Relaxed structures from a DFT study of these cases:
- Mo(CO)6 adsorbed on a full inhibitor layer of pivalic acid (bound by tBuCOOH + NH2* → C5H9O2* + NH3; 3.4 per nm²) on amorphous Si3N4 with 4.3 NH2 and 4.3 NH per nm²
- the reaction [C5H9O2]* + Mo(CO)6 → [C5H9O2]Mo(CO)5* + CO at a full inhibitor layer of pivalic acid (bound by tBuCOOH + NH2* → C5H9O2* + NH3; 3.4 per nm²) on amorphous Si3N4 with 4.3 NH2 and 4.3 NH per nm²
- the reaction Mo(CO)6 → MoC6O6(NH2)* (in which the surface's Si-N bond parts, with what it took from the surface in brackets) at a full inhibitor layer of pivalic acid (bound by tBuCOOH + NH2* → C5H9O2* + NH3; 3.4 per nm²) on amorphous Si3N4 with 4.3 NH2 and 4.3 NH per nm²
- the reaction Mo(CO)6 → Mo(CO)5* + CO at a full inhibitor layer of pivalic acid (bound by tBuCOOH + NH2* → C5H9O2* + NH3; 3.4 per nm²) on amorphous Si3N4 with 4.3 NH2 and 4.3 NH per nm²
- Mo(CO)6 adsorbed on a full inhibitor layer of pivalic acid (bound by tBuCOOH + NH2* → C5H9O2* + NH3; 3.4 per nm²), less one molecule per cell, on amorphous Si3N4 with 4.3 NH2 and 4.3 NH per nm²
- the reaction [C5H9O2]* + Mo(CO)6 → [C5H9O2]Mo(CO)5* + CO at a full inhibitor layer of pivalic acid (bound by tBuCOOH + NH2* → C5H9O2* + NH3; 3.4 per nm²), less one molecule per cell, on amorphous Si3N4 with 4.3 NH2 and 4.3 NH per nm²
- the reaction Mo(CO)6 → Mo(CO)5* + CO at a full inhibitor layer of pivalic acid (bound by tBuCOOH + NH2* → C5H9O2* + NH3; 3.4 per nm²), less one molecule per cell, on amorphous Si3N4 with 4.3 NH2 and 4.3 NH per nm²
- the reaction Mo(CO)6 → MoC6O6(NH2)* (in which the surface's Si-N bond parts, with what it took from the surface in brackets) at a full inhibitor layer of pivalic acid (bound by tBuCOOH + NH2* → C5H9O2* + NH3; 3.4 per nm²), less one molecule per cell, on amorphous Si3N4 with 4.3 NH2 and 4.3 NH per nm²

They can include metastable forms and reference structures, such as a clean host or a free molecule. Learned potentials proposed many of the starting structures, and made any amorphous part.

A slab (C21H49MoN43O12Si31), relaxed in r2SCAN+rVV10 with the first 39 atoms held:
157
Lattice="10.7284 0 0 0.5929 10.8538 0 0 0 30" pbc="T T F"
H 2.188 4.547 6
H 5.754 2.33 6.18
H 10.494 4.261 6.169
H 3.997 7.335 6.398
H 6.981 8.052 6.418
H 3.483 2.948 6.589
H 6.258 10.457 6.727
H 5.228 4.859 6.786
Si 1.007 4.577 6.898
H 1.956 8.568 7.009
H 10.335 1.802 7.178
N 3.734 6.919 7.282
Si 5.192 1.868 7.478
N 3.711 2.662 7.536
N 8.811 6.255 7.483
H 2.967 10.382 7.474
N 5.474 0.144 7.553
H 8.732 0.884 7.606
H 11.187 8.916 7.608
N 0.959 6.191 7.706
Si 7.428 7.49 7.714
N 8.138 0.096 7.828
Si 4.791 5.75 7.882
Si 2.231 7.385 7.867
N 10.335 8.554 8.019
N 1.193 3.546 8.275
Si 10.277 6.88 8.401
N 3.258 10.443 8.433
Si 10.619 2.415 8.501
N 6.178 6.616 8.522
Si 6.697 0.455 8.707
N 6.376 2.136 8.839
Si 2.889 3.427 8.774
Si 9.291 9.658 8.783
Si 8.696 4.95 8.914
N 7.897 8.588 8.904
N 9.094 3.269 8.985
N 3.942 4.813 9.137
N 2.371 7.853 9.543
Si 2.277 0.801 9.615
N 0.558 1.157 9.568
Si 3.479 9.263 9.636
N 9.804 5.956 9.783
Si 7.492 3.031 9.852
N 7.266 4.739 9.878
N 3.109 2.263 9.993
N 4.973 8.635 10.025
Si 6.631 8.917 10.029
Si 6.415 6.193 10.217
N 7.086 10.533 10.328
N 9.637 10.582 10.292
Si 3.923 5.086 10.824
N 3.448 10.571 10.804
Si 10.528 0.28 10.889
Si 1.953 7.075 11.109
N 7.015 7.591 11.089
N 4.999 6.283 11.237
N 2.296 5.343 11.282
Si 10.025 5.756 11.446
N 7.77 2.492 11.501
N 0.968 9.674 11.547
Si 8.416 10.366 11.473
Si 3.662 2.447 11.625
N 4.653 3.795 11.645
Si 4.693 7.935 11.631
N 11.095 7.062 11.754
N 10.52 4.131 11.854
N 3.024 7.995 12.147
N 4.742 1.272 12.265
N 10.481 1.359 12.281
Si 9.432 2.778 12.314
Si 1.452 4.233 12.333
N 8.944 8.881 12.273
Si 4.381 10.699 12.269
N 8.653 5.991 12.44
Si 10.616 8.599 12.395
N 2.2 2.688 12.536
Si 7.942 7.522 12.485
Si 6.445 1.768 12.592
H 4.801 4.157 12.585
N 5.277 9.261 12.623
Si 2.116 9.373 12.818
N 7.387 0.386 12.881
Si 1.28 1.381 13.205
H 8.669 5.421 13.277
N 2.927 10.828 13.288
H 5.448 9.094 13.607
H 7.806 10.618 13.658
N 0.81 8.882 13.824
N 9.063 3.212 13.95
O 1.403 4.886 13.903
O 7.132 7.578 13.981
N 6.263 2.689 14.108
H 6.904 3.481 14.141
H 5.313 3.03 14.249
O 3.63 4.937 14.164
H 9.861 3.645 14.407
H 8.761 2.446 14.546
C 2.515 5.128 14.611
H 0.762 8.319 14.656
O 0.837 1.638 14.799
O 9.173 7.463 14.876
C 7.974 7.418 15.036
H 2.532 7.746 15.172
H 5.776 5.833 15.388
O 4.89 10.494 15.438
O 2.878 2.173 15.571
C 5.128 0.373 15.731
H 7.302 5.003 15.731
H 10.96 6.414 15.666
O 9.379 10.254 15.691
C 8.034 0.268 15.757
C 1.805 1.658 15.765
H 4.003 7.001 15.776
H 5.56 8.32 15.941
C 2.28 5.725 15.99
C 2.937 7.111 15.957
H 1.01 10.202 15.961
C 6.591 5.743 16.107
Mo 6.628 1.618 16.312
C 7.299 7.086 16.345
H 0.358 4.817 16.404
C 0.811 5.812 16.362
H 2.692 9.884 16.401
H 4.049 4.717 16.689
C 6.289 8.158 16.728
C 1.76 10.339 16.735
H 10.045 1.533 16.773
H 2.793 7.604 16.919
H 6.792 9.103 16.939
C 7.985 2.959 17.034
C 3.033 4.897 17.026
C 1.383 0.969 17.054
H 6.192 5.377 17.054
H 2.557 3.935 17.195
H 9.066 6.171 17.214
H 0.719 6.257 17.357
C 8.353 6.958 17.44
C 10.81 1.597 17.542
C 5.411 2.7 17.544
O 8.652 3.707 17.592
H 5.756 7.852 17.631
H 8.899 7.895 17.56
H 1.428 9.827 17.642
H 3.41 0.697 17.8
H 0.222 2.646 17.808
C 6.859 0.634 17.981
H 3.068 5.44 17.973
C 2.456 1.112 18.125
H 10.451 1.068 18.429
H 2.617 2.152 18.404
H 7.862 6.717 18.384
O 4.939 3.175 18.476
O 7.011 0.036 18.956
H 2.136 0.569 19.017
O 5.064 2.161 23.252
C 4.27 2.036 24.04

A slab (C20H49MoN43O11Si31), relaxed in r2SCAN+rVV10 with the first 39 atoms held:
155
Lattice="10.7284 0 0 0.5929 10.8538 0 0 0 30" pbc="T T F"
H 2.188 4.547 6
H 5.754 2.33 6.18
H 10.494 4.261 6.169
H 3.997 7.335 6.398
H 6.981 8.052 6.417
H 3.483 2.948 6.589
H 6.258 10.457 6.727
H 5.228 4.859 6.786
Si 1.007 4.577 6.898
H 1.956 8.568 7.009
H 10.335 1.802 7.178
N 3.734 6.919 7.282
Si 5.192 1.868 7.478
N 3.711 2.662 7.536
N 8.811 6.255 7.483
H 2.967 10.382 7.474
N 5.474 0.144 7.553
H 8.732 0.884 7.606
H 11.187 8.916 7.608
N 0.959 6.191 7.706
Si 7.428 7.49 7.714
N 8.138 0.096 7.828
Si 4.791 5.75 7.882
Si 2.231 7.385 7.867
N 10.335 8.554 8.019
N 1.193 3.546 8.275
Si 10.277 6.88 8.401
N 3.258 10.443 8.433
Si 10.619 2.415 8.501
N 6.178 6.616 8.522
Si 6.697 0.455 8.707
N 6.376 2.136 8.839
Si 2.889 3.427 8.774
Si 9.291 9.658 8.783
Si 8.696 4.95 8.914
N 7.897 8.588 8.904
N 9.094 3.269 8.985
N 3.942 4.813 9.137
N 2.371 7.853 9.543
Si 2.277 0.801 9.615
N 0.558 1.157 9.568
Si 3.479 9.263 9.636
N 9.804 5.956 9.783
Si 7.492 3.031 9.852
N 7.266 4.739 9.878
N 3.109 2.263 9.993
N 4.974 8.635 10.025
Si 6.631 8.917 10.029
Si 6.415 6.193 10.217
N 7.086 10.533 10.328
N 9.637 10.582 10.292
Si 3.923 5.086 10.824
N 3.448 10.57 10.804
Si 10.528 0.28 10.889
Si 1.953 7.075 11.109
N 7.015 7.591 11.089
N 4.999 6.283 11.237
N 2.296 5.343 11.282
Si 10.025 5.757 11.446
N 7.77 2.492 11.501
N 0.968 9.674 11.547
Si 8.416 10.366 11.473
Si 3.662 2.447 11.624
N 4.653 3.795 11.645
Si 4.693 7.936 11.631
N 11.095 7.062 11.754
N 10.52 4.131 11.854
N 3.024 7.996 12.147
N 4.742 1.272 12.265
N 10.481 1.359 12.281
Si 9.432 2.778 12.314
Si 1.452 4.233 12.332
N 8.944 8.881 12.273
Si 4.381 10.699 12.269
N 8.653 5.992 12.44
Si 10.616 8.599 12.396
N 2.2 2.688 12.535
Si 7.942 7.523 12.485
Si 6.445 1.768 12.591
H 4.8 4.157 12.585
N 5.277 9.261 12.622
Si 2.116 9.373 12.818
N 7.387 0.386 12.881
Si 1.28 1.381 13.205
H 8.668 5.42 13.277
N 2.928 10.828 13.288
H 5.447 9.094 13.607
H 7.806 10.618 13.658
N 0.811 8.882 13.824
N 9.063 3.213 13.95
O 1.403 4.887 13.903
O 7.131 7.578 13.981
N 6.263 2.69 14.107
H 6.903 3.483 14.139
H 5.313 3.03 14.248
O 3.631 4.933 14.164
H 9.861 3.644 14.407
H 8.759 2.448 14.546
C 2.516 5.129 14.61
H 0.764 8.32 14.657
O 0.838 1.638 14.799
O 9.173 7.467 14.876
C 7.973 7.421 15.036
H 2.544 7.749 15.164
H 5.777 5.833 15.388
O 4.891 10.495 15.437
O 2.878 2.176 15.57
C 5.129 0.375 15.731
H 7.304 5.005 15.732
H 10.966 6.425 15.654
O 9.38 10.257 15.69
C 8.036 0.271 15.756
C 1.806 1.659 15.765
H 4.012 6.997 15.764
C 2.948 7.114 15.949
H 5.561 8.323 15.943
C 2.283 5.732 15.987
H 1.01 10.204 15.964
C 6.592 5.744 16.107
Mo 6.629 1.62 16.311
C 7.3 7.087 16.346
H 0.357 4.836 16.409
C 0.814 5.829 16.357
H 2.693 9.886 16.4
H 4.046 4.718 16.693
C 6.291 8.16 16.73
C 1.762 10.341 16.736
H 10.046 1.533 16.776
H 2.81 7.61 16.911
H 6.795 9.104 16.941
C 7.987 2.961 17.032
C 3.029 4.903 17.026
C 1.385 0.971 17.054
H 6.193 5.378 17.055
H 2.549 3.942 17.195
H 9.069 6.173 17.212
H 0.722 6.285 17.346
C 8.355 6.959 17.439
C 10.812 1.599 17.544
C 5.411 2.704 17.542
O 8.654 3.708 17.592
H 5.758 7.854 17.633
H 8.901 7.896 17.559
H 1.433 9.829 17.644
H 3.413 0.7 17.798
H 0.225 2.649 17.807
C 6.86 0.639 17.98
H 3.064 5.447 17.972
C 2.46 1.115 18.124
H 10.456 1.072 18.432
H 2.621 2.155 18.402
H 7.865 6.718 18.384
O 4.94 3.178 18.475
O 7.014 0.046 18.959
H 2.142 0.573 19.017

A slab (C15H49N43O6Si31), relaxed in r2SCAN+rVV10 with the first 39 atoms held:
144
Lattice="10.7284 0 0 0.5929 10.8538 0 0 0 27.5" pbc="T T F"
H 2.188 4.547 6
H 5.754 2.33 6.18
H 10.494 4.261 6.169
H 3.997 7.335 6.398
H 6.981 8.052 6.417
H 3.483 2.948 6.589
H 6.258 10.457 6.727
H 5.228 4.859 6.786
Si 1.007 4.577 6.898
H 1.956 8.568 7.009
H 10.335 1.802 7.178
N 3.734 6.919 7.282
Si 5.192 1.868 7.478
N 3.711 2.662 7.536
N 8.811 6.255 7.483
H 2.967 10.382 7.474
N 5.474 0.144 7.553
H 8.732 0.884 7.605
H 11.187 8.916 7.608
N 0.959 6.191 7.706
Si 7.428 7.49 7.714
N 8.138 0.096 7.828
Si 4.791 5.75 7.882
Si 2.231 7.385 7.867
N 10.335 8.554 8.019
N 1.193 3.546 8.275
Si 10.277 6.88 8.401
N 3.258 10.443 8.433
Si 10.619 2.415 8.501
N 6.178 6.616 8.522
Si 6.697 0.455 8.707
N 6.376 2.136 8.839
Si 2.889 3.427 8.774
Si 9.291 9.658 8.783
Si 8.696 4.95 8.914
N 7.897 8.588 8.904
N 9.094 3.269 8.985
N 3.942 4.813 9.137
N 2.371 7.853 9.543
Si 2.27 0.798 9.614
N 0.55 1.146 9.558
Si 3.481 9.262 9.634
Si 7.497 3.028 9.846
N 9.803 5.957 9.787
N 7.27 4.739 9.884
N 3.089 2.263 9.995
N 4.976 8.635 10.024
Si 6.635 8.918 10.034
Si 6.416 6.191 10.214
N 7.093 10.532 10.335
N 9.639 10.559 10.298
Si 3.925 5.086 10.826
N 3.432 10.564 10.806
Si 10.528 0.273 10.884
Si 1.958 7.072 11.108
N 7.026 7.584 11.086
N 5.004 6.282 11.239
N 2.3 5.343 11.29
N 7.793 2.473 11.473
Si 10.034 5.751 11.451
Si 8.418 10.364 11.489
Si 3.672 2.442 11.619
N 4.653 3.787 11.605
Si 4.695 7.933 11.63
N 0.969 9.674 11.561
N 10.526 4.121 11.845
N 11.101 7.061 11.751
N 3.028 7.99 12.15
N 4.746 1.259 12.239
N 10.495 1.357 12.267
Si 9.43 2.767 12.296
Si 1.454 4.228 12.335
N 8.949 8.876 12.296
Si 4.384 10.701 12.261
Si 10.622 8.593 12.397
H 4.97 4.074 12.526
N 8.694 6.009 12.485
Si 7.948 7.515 12.484
Si 6.448 1.784 12.578
N 2.217 2.689 12.559
N 5.278 9.266 12.606
Si 2.124 9.366 12.821
N 7.397 0.396 12.89
Si 1.288 1.373 13.195
H 8.63 5.371 13.272
N 2.938 10.818 13.303
H 5.554 9.123 13.568
H 7.913 10.69 13.727
N 0.82 8.865 13.835
N 6.202 2.791 13.925
N 9.041 3.213 13.926
O 1.363 4.874 13.91
O 7.085 7.589 13.949
H 6.839 3.527 14.182
O 3.575 4.984 14.282
H 5.292 2.862 14.356
H 9.864 3.54 14.421
H 8.609 2.486 14.484
H 0.799 8.264 14.642
C 2.435 5.122 14.674
O 0.776 1.636 14.772
C 7.818 7.666 15.08
O 9.028 7.718 15.057
H 2.499 7.683 15.418
H 5.183 8.491 15.464
H 5.76 5.984 15.596
H 10.839 6.402 15.618
O 2.799 1.73 15.749
C 1.619 1.503 15.827
H 10.988 10.448 15.966
C 2.103 5.629 16.078
H 6.3 9.697 16.138
H 10.849 4.756 16.239
H 3.855 6.879 16.189
C 2.776 6.998 16.22
C 0.602 5.733 16.322
C 6.99 7.637 16.348
C 5.883 8.695 16.275
C 6.4 6.219 16.449
H 7.202 5.477 16.498
H 1.797 9.787 16.519
H 9.745 1.977 16.586
C 0.975 10.453 16.789
H 3.796 4.518 16.876
C 0.904 1.012 17.082
H 2.249 3.716 17.113
C 2.742 4.685 17.103
H 2.498 7.448 17.177
H 5.314 8.698 17.207
H 0.424 6.112 17.333
C 10.45 1.929 17.417
H 5.808 6.134 17.363
C 7.899 7.911 17.543
H 8.357 8.899 17.471
H 8.702 7.175 17.598
H 10.78 2.942 17.656
H 11.22 10.054 17.685
H 2.734 0.315 18.01
H 2.659 5.128 18.099
C 1.892 0.967 18.244
H 9.924 1.532 18.289
H 2.292 1.956 18.471
H 7.314 7.863 18.464
H 1.388 0.584 19.134

A slab (C21H49MoN43O12Si31), relaxed in r2SCAN+rVV10 with the first 39 atoms held:
157
Lattice="10.7284 0 0 0.5929 10.8538 0 0 0 30" pbc="T T F"
H 2.188 4.547 6
H 5.754 2.33 6.18
H 10.494 4.261 6.169
H 3.997 7.335 6.398
H 6.981 8.052 6.417
H 3.483 2.948 6.589
H 6.258 10.457 6.727
H 5.228 4.859 6.786
Si 1.007 4.577 6.898
H 1.956 8.568 7.009
H 10.335 1.802 7.178
N 3.734 6.919 7.282
Si 5.192 1.868 7.478
N 3.711 2.662 7.536
N 8.811 6.255 7.483
H 2.967 10.382 7.474
N 5.474 0.144 7.553
H 8.732 0.884 7.606
H 11.187 8.916 7.608
N 0.959 6.191 7.706
Si 7.428 7.49 7.714
N 8.138 0.096 7.828
Si 4.791 5.75 7.882
Si 2.231 7.385 7.867
N 10.335 8.554 8.019
N 1.193 3.546 8.275
Si 10.277 6.88 8.401
N 3.258 10.443 8.433
Si 10.619 2.415 8.501
N 6.178 6.616 8.522
Si 6.697 0.455 8.707
N 6.376 2.136 8.839
Si 2.889 3.427 8.774
Si 9.291 9.658 8.783
Si 8.696 4.95 8.914
N 7.897 8.588 8.904
N 9.094 3.269 8.985
N 3.942 4.813 9.137
N 2.371 7.853 9.543
Si 2.269 0.799 9.612
N 0.549 1.16 9.574
Si 3.477 9.262 9.639
N 9.789 5.971 9.786
Si 7.489 3.033 9.856
N 7.269 4.745 9.889
N 3.102 2.265 9.991
N 4.971 8.62 9.985
Si 6.617 8.925 10.013
Si 6.41 6.202 10.218
N 7.092 10.532 10.331
N 9.642 10.559 10.291
Si 3.92 5.087 10.827
N 3.431 10.573 10.802
Si 10.522 0.281 10.897
Si 1.976 7.08 11.101
N 6.971 7.622 11.129
N 5.002 6.278 11.236
N 2.292 5.346 11.253
Si 10.033 5.761 11.445
N 7.744 2.498 11.513
Si 8.426 10.302 11.467
Si 3.645 2.446 11.621
Si 4.738 7.946 11.632
N 0.968 9.684 11.567
N 4.607 3.814 11.719
N 0.392 7.052 11.746
N 10.52 4.124 11.808
N 3.05 8.022 12.119
N 4.737 1.267 12.216
N 10.455 1.364 12.29
Si 9.423 2.799 12.313
Si 1.441 4.244 12.305
N 8.979 8.834 12.266
Si 4.35 10.71 12.274
Si 10.646 8.577 12.394
N 2.188 2.701 12.538
N 8.687 6.001 12.479
Si 7.95 7.506 12.508
Si 6.434 1.7 12.552
N 5.208 9.281 12.647
H 4.575 4.161 12.681
N 7.273 0.25 12.848
Si 2.128 9.368 12.826
H 6.114 9.435 13.062
Si 1.265 1.395 13.213
H 8.634 5.349 13.26
N 2.908 10.841 13.294
H 6.147 4.681 13.602
H 7.698 0.048 13.742
N 0.833 8.841 13.832
N 9.072 3.332 13.906
O 1.352 4.92 13.859
O 7.068 7.635 13.94
O 6.355 2.331 14.088
O 3.508 5.507 14.051
H 9.892 3.686 14.388
H 8.563 2.74 14.544
C 2.397 5.421 14.535
N 6.106 4.459 14.591
H 0.845 8.212 14.616
O 0.831 1.698 14.795
C 6.237 3.233 15.052
O 8.956 7.798 15.134
C 7.752 7.885 15.097
H 5.306 9.194 15.052
H 5.94 5.224 15.223
O 2.956 1.868 15.522
H 3.175 7.677 15.522
H 6.546 10.342 15.58
O 8.44 0.421 15.73
H 10.69 6.169 15.728
C 1.8 1.629 15.762
H 5.262 6.892 15.768
C 5.971 9.461 15.872
C 2.093 5.809 15.974
H 0.371 4.521 16.221
C 2.454 7.283 16.24
H 1.563 7.907 16.228
H 11.261 10.551 16.157
C 7.916 1.287 16.281
C 0.64 5.571 16.336
C 6.862 8.276 16.266
H 2.863 3.863 16.624
H 4.046 5.16 16.644
C 5.931 7.108 16.604
H 2.146 9.966 16.568
H 5.357 9.734 16.73
H 10.145 2.306 16.781
C 3.001 4.922 16.833
H 6.49 6.219 16.895
C 1.325 10.605 16.899
C 1.253 1.182 17.104
C 8.098 4.278 17.113
Mo 6.832 2.709 17.224
O 8.76 5.207 17.247
H 2.882 7.383 17.239
H 8.414 9.424 17.267
H 0.478 5.843 17.38
H 5.308 7.389 17.456
C 7.74 8.594 17.474
C 0.14 2.115 17.57
H 8.348 7.732 17.747
H 3.106 0.401 17.875
H 0.544 3.071 17.909
H 2.789 5.112 17.886
H 0.953 10.218 17.851
C 5.715 1.169 17.977
C 2.368 1.153 18.136
H 2.875 2.116 18.216
C 5.606 3.929 18.327
H 7.107 8.862 18.32
H 10.349 1.658 18.413
O 5.302 0.337 18.65
C 7.784 2.384 18.941
H 1.952 0.901 19.113
O 5.015 4.53 19.103
O 8.348 2.217 19.93

A slab (C21H49MoN43O12Si31), relaxed in r2SCAN+rVV10 with the first 39 atoms held:
157
Lattice="10.7284 0 0 0.5929 10.8538 0 0 0 30" pbc="T T F"
H 2.188 4.547 6
H 5.754 2.33 6.18
H 10.494 4.261 6.169
H 3.997 7.335 6.398
H 6.981 8.052 6.417
H 3.483 2.948 6.589
H 6.258 10.457 6.727
H 5.228 4.859 6.786
Si 1.007 4.577 6.898
H 1.956 8.568 7.009
H 10.335 1.802 7.178
N 3.734 6.919 7.282
Si 5.192 1.868 7.478
N 3.711 2.662 7.536
N 8.811 6.255 7.483
H 2.967 10.382 7.474
N 5.474 0.144 7.553
H 8.732 0.884 7.606
H 11.187 8.916 7.608
N 0.959 6.191 7.706
Si 7.428 7.49 7.714
N 8.138 0.096 7.828
Si 4.791 5.75 7.882
Si 2.231 7.385 7.867
N 10.335 8.554 8.019
N 1.193 3.546 8.275
Si 10.277 6.88 8.401
N 3.258 10.443 8.433
Si 10.619 2.415 8.501
N 6.178 6.616 8.522
Si 6.697 0.455 8.707
N 6.376 2.136 8.839
Si 2.889 3.427 8.774
Si 9.291 9.658 8.783
Si 8.696 4.95 8.914
N 7.897 8.588 8.904
N 9.094 3.269 8.985
N 3.942 4.813 9.137
N 2.371 7.853 9.543
Si 2.269 0.799 9.612
N 0.549 1.159 9.573
Si 3.478 9.261 9.638
N 9.79 5.97 9.786
Si 7.49 3.033 9.855
N 7.269 4.745 9.889
N 3.098 2.266 9.993
N 4.971 8.619 9.985
Si 6.617 8.924 10.014
Si 6.41 6.201 10.217
N 7.092 10.532 10.331
N 9.642 10.56 10.292
Si 3.92 5.086 10.827
N 3.431 10.572 10.801
Si 10.524 0.28 10.898
Si 1.976 7.08 11.101
N 6.973 7.62 11.128
N 5.003 6.278 11.236
N 2.291 5.345 11.252
Si 10.034 5.76 11.445
N 7.746 2.497 11.511
Si 8.425 10.305 11.468
Si 3.645 2.446 11.623
Si 4.737 7.945 11.631
N 0.968 9.683 11.567
N 4.609 3.812 11.717
N 0.391 7.053 11.745
N 10.52 4.123 11.806
N 3.05 8.021 12.12
N 4.737 1.266 12.214
N 10.459 1.363 12.291
Si 9.425 2.796 12.312
Si 1.441 4.243 12.306
N 8.977 8.836 12.267
Si 4.351 10.708 12.272
Si 10.645 8.577 12.393
Si 6.432 1.703 12.548
N 2.192 2.702 12.548
N 8.689 6.001 12.481
Si 7.95 7.506 12.507
N 5.21 9.28 12.644
H 4.586 4.162 12.677
N 7.272 0.255 12.849
Si 2.128 9.367 12.827
H 6.112 9.431 13.066
Si 1.269 1.392 13.219
H 8.64 5.352 13.264
N 2.91 10.838 13.293
H 6.204 4.697 13.555
H 7.692 0.049 13.745
N 0.831 8.842 13.833
N 9.075 3.328 13.906
O 1.347 4.931 13.854
O 7.067 7.632 13.94
O 3.51 5.498 14.029
O 6.339 2.349 14.077
H 9.896 3.679 14.388
H 8.567 2.733 14.543
N 6.149 4.491 14.547
C 2.396 5.444 14.513
H 0.838 8.212 14.617
O 0.831 1.693 14.799
C 6.239 3.27 15.027
H 5.279 9.122 15.044
O 8.955 7.827 15.126
C 7.75 7.895 15.094
H 6.003 5.269 15.168
H 3.305 7.655 15.46
O 2.938 1.774 15.597
H 6.461 10.32 15.589
O 8.376 0.443 15.72
H 10.716 6.356 15.671
C 1.764 1.603 15.8
H 5.289 6.833 15.824
C 2.099 5.876 15.94
C 5.922 9.413 15.872
H 0.302 4.702 16.196
C 2.565 7.322 16.189
H 1.723 8.01 16.171
H 11.175 10.601 16.166
C 7.849 1.306 16.274
C 0.631 5.734 16.295
C 6.861 8.268 16.268
H 2.705 3.883 16.619
H 3.997 5.07 16.603
C 5.986 7.064 16.631
H 10.093 2.412 16.661
H 5.287 9.657 16.723
C 2.937 4.93 16.809
H 1.975 9.98 16.796
H 6.59 6.193 16.885
C 1.159 10.679 16.983
C 1.139 1.243 17.135
Mo 6.772 2.732 17.212
C 8.107 4.248 17.201
H 3.007 7.404 17.183
H 8.401 9.462 17.235
H 0.479 6.034 17.333
O 8.821 5.124 17.413
C 10.777 2.25 17.49
H 5.392 7.31 17.512
C 7.741 8.627 17.463
H 0.483 3.21 17.775
H 8.363 7.78 17.752
C 5.582 1.208 17.877
H 2.753 5.151 17.861
H 0.667 10.386 17.915
H 2.904 0.428 18.069
C 2.192 1.231 18.231
H 10.21 1.877 18.342
H 2.743 2.172 18.277
C 5.568 3.979 18.31
H 7.107 8.902 18.307
O 5.139 0.36 18.511
C 7.657 2.31 18.943
O 4.994 4.601 19.082
H 1.706 1.069 19.195
O 8.195 2.075 19.933

A slab (C15H49N43O6Si31), relaxed in r2SCAN+rVV10 with the first 39 atoms held:
144
Lattice="10.7284 0 0 0.5929 10.8538 0 0 0 27.5" pbc="T T F"
H 2.188 4.547 6
H 5.754 2.33 6.18
H 10.494 4.261 6.169
H 3.997 7.335 6.398
H 6.981 8.052 6.417
H 3.483 2.948 6.589
H 6.258 10.457 6.727
H 5.228 4.859 6.786
Si 1.007 4.577 6.898
H 1.956 8.568 7.009
H 10.335 1.802 7.178
N 3.734 6.919 7.282
Si 5.192 1.868 7.478
N 3.711 2.662 7.536
N 8.811 6.255 7.483
H 2.967 10.382 7.474
N 5.474 0.144 7.553
H 8.732 0.884 7.605
H 11.187 8.916 7.608
N 0.959 6.191 7.706
Si 7.428 7.49 7.714
N 8.138 0.096 7.828
Si 4.791 5.75 7.882
Si 2.231 7.385 7.867
N 10.335 8.554 8.019
N 1.193 3.546 8.275
Si 10.277 6.88 8.401
N 3.258 10.443 8.433
Si 10.619 2.415 8.501
N 6.178 6.616 8.522
Si 6.697 0.455 8.707
N 6.376 2.136 8.839
Si 2.889 3.427 8.774
Si 9.291 9.658 8.783
Si 8.696 4.95 8.914
N 7.897 8.588 8.904
N 9.094 3.269 8.985
N 3.942 4.813 9.137
N 2.371 7.853 9.543
Si 2.269 0.799 9.613
N 0.548 1.141 9.552
Si 3.483 9.261 9.634
Si 7.497 3.028 9.845
N 9.803 5.959 9.784
N 7.27 4.738 9.883
N 3.082 2.266 10.002
N 4.98 8.64 10.027
Si 6.638 8.918 10.034
Si 6.418 6.192 10.213
N 7.096 10.532 10.339
N 9.639 10.547 10.302
Si 3.924 5.089 10.83
N 3.434 10.565 10.804
Si 10.528 0.27 10.879
Si 1.96 7.072 11.11
N 7.029 7.586 11.086
N 5.006 6.285 11.236
N 2.3 5.345 11.304
Si 10.035 5.749 11.445
N 7.794 2.467 11.47
Si 8.42 10.356 11.497
Si 3.669 2.448 11.625
N 4.648 3.792 11.609
Si 4.703 7.935 11.631
N 0.967 9.679 11.571
N 10.523 4.118 11.828
N 11.102 7.06 11.751
N 3.034 7.993 12.145
N 4.748 1.263 12.237
N 10.5 1.359 12.254
Si 9.433 2.765 12.288
Si 1.443 4.236 12.35
N 8.952 8.87 12.324
Si 4.389 10.701 12.256
Si 10.63 8.589 12.408
H 5.016 4.059 12.518
N 8.694 6.001 12.474
Si 7.947 7.508 12.488
Si 6.454 1.781 12.573
N 2.219 2.702 12.575
N 5.282 9.265 12.619
Si 2.133 9.365 12.815
N 7.402 0.396 12.894
Si 1.289 1.373 13.184
H 8.624 5.363 13.259
N 2.943 10.822 13.295
H 5.473 9.103 13.6
H 7.897 10.683 13.725
N 0.847 8.839 13.844
N 6.202 2.819 13.892
N 9.059 3.187 13.929
O 1.268 4.852 13.93
O 7.055 7.525 13.932
H 6.909 3.452 14.23
H 5.333 2.83 14.403
H 9.875 3.57 14.395
O 3.441 5.131 14.41
H 8.719 2.418 14.496
H 0.911 8.135 14.56
O 0.758 1.588 14.758
C 2.287 5.09 14.774
C 7.735 7.402 15.091
O 8.944 7.464 15.138
H 4.94 7.544 15.34
H 5.965 5.327 15.36
C 1.596 1.499 15.815
O 2.749 1.853 15.764
H 10.436 5.15 15.941
H 2.55 7.397 15.998
H 1.641 9.773 16.041
H 9.766 0.376 16.14
H 7.541 5.028 16.144
H 0.769 7.22 16.084
C 1.852 5.332 16.225
C 6.598 5.576 16.214
C 5.523 7.85 16.21
H 5.685 8.931 16.175
H 0.505 3.621 16.346
C 6.851 7.095 16.284
C 0.5 4.693 16.536
C 1.725 6.847 16.455
C 0.959 0.849 17.038
C 10.16 0.905 17.008
H 9.795 1.934 16.985
H 3.15 3.741 16.966
H 3.875 5.35 16.979
C 2.003 10.233 16.961
H 3.091 10.159 16.991
C 2.953 4.796 17.145
H 6.086 5.252 17.122
H 4.931 7.635 17.103
H 1.748 7.044 17.53
H 10.989 4.847 17.591
H 8.541 6.894 17.632
C 7.601 7.442 17.567
H 7.831 8.509 17.611
H 1.587 9.687 17.811
H 9.768 0.431 17.911
H 2.647 4.931 18.186
C 1.508 1.489 18.312
H 2.598 1.486 18.307
H 1.17 2.52 18.418
H 6.984 7.186 18.431
H 1.159 0.926 19.18
